Relaxed surfaces of Tl2Ag2TeS (P21/m)

Miller indices refer to the conventional cell with roughly a = 8.6 Å, b = 4.7 Å, c = 7.5 Å, beta = 90.5°. A slab's termination, or an adsorbate's site, needn't be the most stable one. Unless it was free, the lattice is the bulk crystal's, which may come from another functional.

A (100) slab (8 Ag, 4 S, 4 Te and 8 Tl atoms), relaxed in r2SCAN:
24
Lattice="4.6779 0 0 0 7.5922 0 0 0 32.1085" pbc="T T F"
Tl 1.169 6.935 7.736
Te 3.508 4.828 8.872
Ag 1.169 3.336 9.4
S 1.169 0.945 10.207
Ag 3.508 7.289 10.27
Tl 3.508 2.555 11.721
Tl 1.169 5.525 11.738
Ag 1.169 0.73 13.164
S 3.508 7.139 13.26
Ag 3.508 4.87 14.369
Te 1.169 3.249 14.451
Tl 1.169 6.603 15.931
Tl 3.508 1.611 16.177
Ag 1.169 3.344 17.739
Te 3.508 4.965 17.657
S 1.169 1.075 18.849
Ag 3.508 7.484 18.944
Tl 3.508 2.689 20.37
Tl 1.169 5.659 20.388
Ag 1.169 0.925 21.839
S 3.508 7.269 21.902
Ag 3.508 4.878 22.709
Te 1.169 3.386 23.236
Tl 3.508 1.279 24.372

A (100) slab (8 Ag, 4 S, 4 Te and 8 Tl atoms), relaxed in r2SCAN with the first 10 atoms held:
24
Lattice="4.6779 0 0 0 7.5922 0 0 0 31.7505" pbc="T T F"
Te 3.508 4.993 13.13
Ag 1.169 3.367 13.236
S 1.169 1.1 14.368
Ag 3.508 7.472 14.514
Tl 1.169 5.667 15.839
Tl 3.508 2.755 15.911
Ag 1.169 0.95 17.236
S 3.508 7.321 17.383
Ag 3.508 5.054 18.515
Te 1.169 3.428 18.621
Tl 1.169 5.674 7.385
S 3.508 7.251 8.785
Ag 1.169 0.72 8.96
Te 1.169 3.4 9.722
Ag 3.508 4.975 9.851
Tl 3.508 1.794 11.471
Tl 1.169 6.709 11.618
Tl 3.508 1.712 20.132
Tl 1.169 6.627 20.279
Ag 1.169 3.446 21.899
Te 3.508 5.021 22.028
Ag 3.508 0.109 22.79
S 1.169 1.17 22.966
Tl 3.508 2.747 24.365

A (10-1) slab (8 Ag, 4 S, 4 Te and 8 Tl atoms), relaxed in r2SCAN with the first 12 atoms held:
24
Lattice="4.6779 0 0 0 11.6392 0 0 0 24.0391" pbc="T T F"
Te 1.169 7.582 9.599
Ag 3.508 1.369 9.717
S 1.169 0.659 10.721
Ag 3.508 6.571 10.877
Tl 3.508 10.044 10.915
Tl 1.169 4.302 11.204
Tl 3.508 2.25 12.835
Tl 1.169 8.146 13.124
Ag 1.169 11.62 13.162
S 3.508 5.892 13.318
Ag 1.169 5.183 14.322
Te 3.508 10.609 14.44
Tl 1.169 1.455 7.123
Tl 3.508 8.09 7.172
S 3.508 10.889 7.812
Te 3.508 3.718 8.244
Ag 1.169 5.111 8.328
Ag 1.169 10.315 8.616
Ag 3.508 7.876 15.423
Ag 3.508 1.44 15.711
Te 1.169 2.834 15.796
S 1.169 7.302 16.227
Tl 3.508 5.097 16.916
Tl 1.169 10.101 16.867

A (201) slab (12 Ag, 6 S, 6 Te and 12 Tl atoms), relaxed in r2SCAN with the first 12 atoms held:
36
Lattice="4.6779 0 0 0 17.2903 0 0 0 24.8802" pbc="T T F"
Ag 3.508 9.233 10.994
Tl 1.169 7.007 11.24
S 1.169 10.363 11.477
Ag 1.169 12.892 11.629
Tl 1.169 16.648 11.608
Te 3.508 14.354 12.35
Te 1.169 3.678 12.531
Tl 3.508 1.384 13.272
Ag 3.508 5.139 13.251
S 3.508 7.669 13.403
Tl 3.508 11.025 13.64
Ag 1.169 8.799 13.887
Ag 3.508 3.881 7.013
Tl 1.169 0.58 7.462
S 1.169 3.873 7.565
Ag 1.169 6.305 8.114
Tl 1.169 10.137 8.417
Te 3.508 7.833 8.522
Te 1.169 14.667 8.541
Tl 3.508 12.599 9.391
Ag 3.508 15.974 9.372
S 3.508 1.187 9.619
Ag 1.169 2.269 10.015
Tl 3.508 4.426 10.004
Tl 1.169 13.606 14.876
Ag 3.508 15.762 14.865
S 1.169 16.845 15.261
Ag 1.169 2.058 15.508
Tl 1.169 5.433 15.489
Te 3.508 3.365 16.339
Te 1.169 10.199 16.359
Tl 3.508 7.895 16.464
Ag 3.508 11.727 16.766
S 3.508 14.159 17.315
Tl 3.508 0.161 17.418
Ag 1.169 14.151 17.867
